Relaxed structures from a DFT study of a free-standing 1.2 nm thick (110) film of CoAl (Pm-3m); 6 atomic layers, with 8.9 O atoms/nm² adsorbed in an ordered layer on the top face

They can include metastable forms, forms that only their symmetry keeps from distorting, and reference structures, such as a clean host or a free molecule. Many lattices were held, and may come from another functional.

A film (6 Al, 6 Co and 1 O atoms), relaxed in PBEsol:
13
Lattice="2.8232 0 0 0 3.9926 0 0 0 25" pbc="T T F"
Al 1.469 3.935 7.416
Co 0.057 1.938 7.612
Al 1.466 1.933 9.518
Co 0.054 3.929 9.532
Co 0.051 1.926 11.529
Al 1.463 3.922 11.501
Al 1.46 1.919 13.534
Co 0.048 3.92 13.49
Co 0.047 1.921 15.537
Al 1.459 3.895 15.468
Co 0.048 3.99 17.322
Al 1.461 2.04 17.783
O 0.05 1.335 18.641

A film (6 Al, 6 Co and 1 O atoms), relaxed in PBEsol:
13
Lattice="2.8232 0 0 0 3.9926 0 0 0 25" pbc="T T F"
Al 1.385 0.102 7.416
Co 2.796 2.1 7.618
Co 2.798 0.098 9.536
Al 1.386 2.094 9.525
Al 1.388 0.094 11.509
Co 2.8 2.093 11.534
Co 2.802 0.086 13.509
Al 1.391 2.077 13.533
Al 1.393 0.049 15.49
Co 2.805 2.044 15.554
Al 1.395 1.899 17.576
Co 2.807 3.784 17.557
O 1.395 0.452 18.621
